Relaxed point defects in ReOsB3 (Pnnm)

Each is one defect in a periodic cell, named by the atoms that it adds and removes. Nearby atoms may have rearranged, and its site needn't be the most stable one. Unless it was free, the lattice is the bulk crystal's, which may come from another functional.

Cu in place of one Re atom (B72CuOs24Re23), relaxed in r2SCAN:
120
Lattice="-5.0298 0 8.6994 0 0 -17.3988 0 -13.1279 0" pbc="T T T"
Re -0.83 -8.399 -15.956
B -0.834 -6.191 -15.948
B -1.676 -12.761 -14.489
B -1.67 -9.848 -14.489
B -1.668 -6.943 -14.498
B -0.837 -3.288 -13.05
Os -0.838 -11.29 -13.042
Re -0.835 -8.398 -13.044
B -0.832 -6.196 -13.049
B -0.843 -0.375 -13.045
B -1.68 -12.749 -11.594
Re -3.346 -11.29 -11.591
B -1.676 -9.864 -11.584
Os -3.348 -8.401 -11.584
B -1.669 -6.936 -11.595
Os -1.674 -4.724 -11.6
B -3.351 -3.27 -11.6
Re -1.676 -1.83 -11.6
B -3.345 -0.367 -11.595
Os -0.819 -11.287 -10.16
B -0.838 -3.284 -10.151
B -0.837 -0.37 -10.154
B -4.181 -9.83 -10.119
Re -0.841 -8.399 -10.143
B -0.832 -6.191 -10.148
Os -4.187 -1.831 -10.141
B -1.651 -12.774 -8.699
Cu -3.322 -11.343 -8.699
B -1.69 -9.858 -8.699
Os -3.355 -8.406 -8.699
B -1.667 -6.927 -8.699
B -3.354 -6.176 -8.699
Os -1.671 -4.716 -8.699
B -3.358 -3.294 -8.699
Re -1.689 -1.821 -8.699
B -3.354 -0.379 -8.699
B -4.199 -12.767 -7.252
B -4.181 -9.83 -7.279
Re -0.841 -8.399 -7.255
Os -4.187 -1.831 -7.256
Os -0.819 -11.287 -7.238
B -4.196 -6.922 -7.245
B -0.832 -6.191 -7.25
Re -4.197 -4.725 -7.244
B -0.838 -3.284 -7.246
B -0.837 -0.37 -7.244
B -1.68 -12.749 -5.804
Re -3.347 -11.29 -5.806
B -1.676 -9.864 -5.814
Os -3.348 -8.401 -5.813
B -1.669 -6.936 -5.802
B -3.355 -6.185 -5.799
Os -1.674 -4.724 -5.798
B -3.351 -3.27 -5.797
Re -1.676 -1.83 -5.798
B -3.345 -0.367 -5.802
B -4.191 -12.753 -4.356
Os -0.838 -11.29 -4.355
B -4.19 -9.829 -4.357
Re -0.835 -8.398 -4.353
B -4.193 -6.935 -4.352
Re -4.193 -4.73 -4.35
B -0.843 -0.375 -4.352
B -0.832 -6.196 -4.349
B -0.837 -3.288 -4.347
Os -4.19 -1.835 -4.35
B -1.676 -12.761 -2.908
Re -3.35 -11.293 -2.907
B -1.67 -9.848 -2.908
Os -3.35 -8.399 -2.899
B -1.668 -6.943 -2.899
B -3.357 -6.187 -2.899
Os -1.676 -4.727 -2.898
B -3.354 -3.273 -2.9
Re -1.678 -1.833 -2.9
B -3.347 -0.369 -2.903
Os -0.852 -11.286 -1.453
B -4.177 -12.757 -1.446
B -4.179 -9.831 -1.447
Re -0.83 -8.399 -1.442
B -4.195 -6.933 -1.448
B -0.834 -6.191 -1.449
Re -4.195 -4.731 -1.448
B -0.841 -3.282 -1.449
Os -4.19 -1.838 -1.449
B -0.847 -0.371 -1.45
B -1.677 -12.748 0.001
Re -3.346 -11.295 0.001
B -1.664 -9.874 0.001
Os -3.348 -8.4 0.001
B -1.668 -6.939 0.001
B -3.357 -6.187 0.001
Os -1.677 -4.726 0.001
B -3.355 -3.27 0.001
Re -1.681 -1.832 0.001
B -3.344 -0.368 0.001
B -4.176 -12.757 1.448
B -4.179 -9.831 1.448
B -4.195 -6.933 1.449
Re -4.195 -4.73 1.45
Os -0.852 -11.286 1.454
B -0.841 -3.282 1.451
Os -4.19 -1.838 1.45
B -0.846 -0.371 1.451
Re -3.35 -11.293 2.909
Os -3.35 -8.399 2.9
B -3.357 -6.187 2.901
Os -1.676 -4.727 2.9
B -3.354 -3.273 2.901
Re -1.678 -1.833 2.902
B -3.347 -0.369 2.904
B -4.191 -12.753 4.357
B -4.19 -9.829 4.358
B -4.193 -6.935 4.353
Re -4.193 -4.73 4.352
Os -4.19 -1.835 4.351
B -3.355 -6.185 5.8
B -4.196 -6.922 7.246
Re -4.197 -4.725 7.245
B -4.199 -12.767 7.254

Cu in place of one Os atom (B72CuOs23Re24), relaxed in r2SCAN:
120
Lattice="-5.0298 0 8.6994 0 0 -17.3988 0 -13.1279 0" pbc="T T T"
Os -0.83 -11.288 -15.943
Re -0.831 -8.4 -15.943
B -0.832 -6.198 -15.948
B -1.669 -9.856 -14.493
B -1.664 -6.933 -14.496
Os -0.838 -11.289 -13.042
Re -0.835 -8.394 -13.046
B -0.834 -6.192 -13.045
B -0.838 -3.29 -13.049
B -0.841 -0.375 -13.048
B -1.68 -12.76 -11.598
Re -3.346 -11.29 -11.6
B -1.68 -9.836 -11.589
B -1.674 -6.948 -11.595
Os -1.677 -4.727 -11.598
Re -1.68 -1.833 -11.6
B -3.348 -0.368 -11.6
B -4.187 -12.754 -10.156
B -4.177 -9.849 -10.163
B -0.84 -0.377 -10.15
Os -0.835 -11.289 -10.15
Re -0.837 -8.398 -10.147
B -0.835 -6.193 -10.15
Re -4.189 -4.737 -10.144
B -0.838 -3.289 -10.15
B -1.671 -12.758 -8.699
Re -3.344 -11.278 -8.699
B -1.682 -9.885 -8.699
Cu -3.381 -8.405 -8.698
B -1.677 -6.911 -8.699
B -3.35 -6.201 -8.699
Os -1.682 -4.721 -8.699
B -3.353 -3.257 -8.699
Re -1.677 -1.828 -8.699
B -3.351 -0.367 -8.699
Re -0.836 -8.398 -7.25
Re -4.19 -4.738 -7.253
B -4.187 -12.754 -7.242
Os -0.835 -11.289 -7.248
B -4.178 -9.849 -7.235
B -4.187 -6.919 -7.226
B -0.834 -6.193 -7.248
B -0.838 -3.289 -7.248
Os -4.192 -1.838 -7.245
B -0.84 -0.377 -7.247
B -1.68 -12.76 -5.8
Re -3.346 -11.291 -5.797
B -1.68 -9.836 -5.808
Os -3.351 -8.401 -5.761
B -1.674 -6.948 -5.802
B -3.355 -6.192 -5.789
Os -1.677 -4.727 -5.799
B -3.354 -3.276 -5.799
Re -1.68 -1.833 -5.798
B -3.348 -0.368 -5.798
Os -0.838 -11.289 -4.355
Re -0.835 -8.394 -4.352
B -0.834 -6.192 -4.353
B -4.186 -12.749 -4.348
B -4.198 -9.837 -4.335
B -4.201 -6.925 -4.339
Re -4.193 -4.727 -4.348
B -0.838 -3.29 -4.348
Os -4.191 -1.835 -4.35
B -0.842 -0.375 -4.35
B -1.677 -12.757 -2.9
Re -3.347 -11.295 -2.897
B -1.669 -9.856 -2.904
Os -3.348 -8.399 -2.882
B -1.664 -6.934 -2.901
B -3.356 -6.184 -2.893
Os -1.675 -4.724 -2.897
B -3.354 -3.272 -2.898
Re -1.677 -1.832 -2.899
B -3.347 -0.369 -2.899
Os -0.83 -11.288 -1.454
Re -0.83 -8.4 -1.454
B -4.182 -12.749 -1.447
B -4.184 -9.839 -1.441
B -4.194 -6.929 -1.439
B -0.831 -6.198 -1.45
Re -4.194 -4.729 -1.447
B -0.838 -3.29 -1.447
Os -4.19 -1.836 -1.447
B -0.841 -0.376 -1.45
B -1.674 -12.759 0.001
Re -3.339 -11.292 0.001
B -1.654 -9.85 0.001
Os -3.343 -8.399 0.001
B -1.66 -6.947 0.001
B -3.352 -6.187 0.001
Os -1.675 -4.729 0.001
B -3.353 -3.273 0.001
Re -1.68 -1.833 0.001
B -3.345 -0.365 0.001
B -4.182 -12.749 1.449
B -4.184 -9.839 1.443
B -4.194 -6.929 1.44
Re -4.194 -4.729 1.449
B -0.839 -3.29 1.448
Os -4.19 -1.836 1.449
B -0.841 -0.376 1.451
B -1.677 -12.757 2.902
Re -3.347 -11.295 2.899
Os -3.348 -8.399 2.883
B -3.356 -6.184 2.895
Os -1.675 -4.724 2.899
B -3.354 -3.272 2.899
Re -1.677 -1.832 2.9
B -3.347 -0.369 2.9
B -4.186 -12.749 4.349
B -4.198 -9.837 4.337
B -4.201 -6.925 4.341
Re -4.193 -4.727 4.35
Os -4.191 -1.835 4.351
Os -3.351 -8.401 5.762
B -3.355 -6.192 5.79
B -3.354 -3.276 5.8
B -4.187 -6.919 7.228
Os -4.192 -1.838 7.247

Cu in place of one B atom (B71CuOs24Re24), relaxed in r2SCAN:
120
Lattice="-5.0298 0 8.6994 0 0 -17.3988 0 -13.1279 0" pbc="T T T"
B -1.673 -9.857 -14.498
B -1.671 -6.936 -14.5
Os -0.828 -11.295 -13.056
Re -0.83 -8.391 -13.054
B -0.831 -6.186 -13.057
B -0.836 -3.289 -13.053
B -0.837 -0.385 -13.056
B -1.677 -12.789 -11.617
Re -3.337 -11.302 -11.586
B -1.664 -9.856 -11.605
Os -3.347 -8.388 -11.588
B -1.666 -6.913 -11.615
Os -1.675 -4.718 -11.604
Re -1.677 -1.843 -11.604
B -3.346 -0.381 -11.599
Os -0.776 -11.359 -10.266
Re -0.785 -8.335 -10.229
B -0.831 -6.172 -10.151
B -0.839 -0.398 -10.152
B -4.194 -9.833 -10.143
B -0.839 -3.29 -10.146
B -1.677 -12.732 -8.699
Re -3.458 -11.356 -8.699
Cu -1.67 -9.867 -8.699
Os -3.457 -8.331 -8.699
B -1.67 -6.954 -8.699
B -3.36 -6.16 -8.699
Os -1.677 -4.72 -8.699
B -3.349 -3.268 -8.699
Re -1.677 -1.831 -8.699
B -3.348 -0.387 -8.699
B -4.194 -9.833 -7.254
B -0.839 -3.29 -7.251
B -4.2 -12.779 -7.242
Re -0.785 -8.335 -7.169
B -4.21 -6.906 -7.244
B -0.831 -6.172 -7.246
Re -4.198 -4.72 -7.248
Os -4.196 -1.845 -7.247
B -0.839 -0.398 -7.246
Os -0.776 -11.359 -7.131
B -1.677 -12.789 -5.78
Re -3.337 -11.302 -5.811
B -1.664 -9.856 -5.793
Os -3.347 -8.388 -5.809
B -1.666 -6.913 -5.782
B -3.357 -6.173 -5.8
Os -1.675 -4.718 -5.793
B -3.352 -3.272 -5.799
Re -1.677 -1.843 -5.793
B -3.346 -0.381 -5.798
B -4.179 -12.76 -4.356
B -4.178 -9.832 -4.364
B -4.191 -6.923 -4.355
Re -4.194 -4.726 -4.35
Os -0.828 -11.295 -4.342
Re -0.83 -8.391 -4.343
B -0.831 -6.186 -4.34
B -0.836 -3.289 -4.345
Os -4.189 -1.841 -4.349
B -0.837 -0.385 -4.341
B -1.678 -12.762 -2.9
Re -3.347 -11.301 -2.906
B -1.673 -9.857 -2.899
Os -3.346 -8.398 -2.905
B -1.671 -6.936 -2.898
B -3.352 -6.178 -2.904
Os -1.676 -4.723 -2.899
B -3.351 -3.272 -2.903
Re -1.679 -1.836 -2.898
B -3.341 -0.375 -2.905
B -4.17 -12.778 -1.46
Os -0.841 -11.291 -1.451
B -4.19 -9.833 -1.461
B -4.181 -6.905 -1.459
B -0.841 -6.185 -1.45
Re -4.19 -4.72 -1.452
Os -4.186 -1.845 -1.454
B -0.849 -0.382 -1.451
Re -0.839 -8.389 -1.448
B -0.843 -3.288 -1.448
B -1.686 -12.763 0.001
Re -3.363 -11.304 0.001
B -1.688 -9.854 0.001
Os -3.361 -8.392 0.001
B -1.677 -6.93 0.001
B -3.357 -6.175 0.001
Os -1.677 -4.721 0.001
B -3.354 -3.272 0.001
Re -1.68 -1.835 0.001
B -3.346 -0.379 0.001
Re -0.839 -8.389 1.449
B -0.843 -3.288 1.45
B -4.17 -12.778 1.462
Os -0.841 -11.291 1.453
B -4.19 -9.833 1.462
B -4.181 -6.905 1.46
B -0.841 -6.185 1.452
Re -4.19 -4.72 1.453
Os -4.186 -1.845 1.456
B -0.849 -0.382 1.452
B -1.678 -12.762 2.901
Re -3.347 -11.301 2.907
Os -3.346 -8.398 2.907
B -3.352 -6.179 2.906
Os -1.676 -4.723 2.901
B -3.352 -3.272 2.905
Re -1.679 -1.836 2.899
B -3.341 -0.375 2.907
B -4.179 -12.76 4.358
B -4.178 -9.832 4.365
B -4.191 -6.923 4.357
Re -4.194 -4.726 4.352
Os -4.189 -1.841 4.351
B -3.357 -6.173 5.802
B -3.353 -3.272 5.8
B -4.2 -12.779 7.243
B -4.21 -6.906 7.246
Re -4.198 -4.72 7.249
Os -4.196 -1.845 7.248
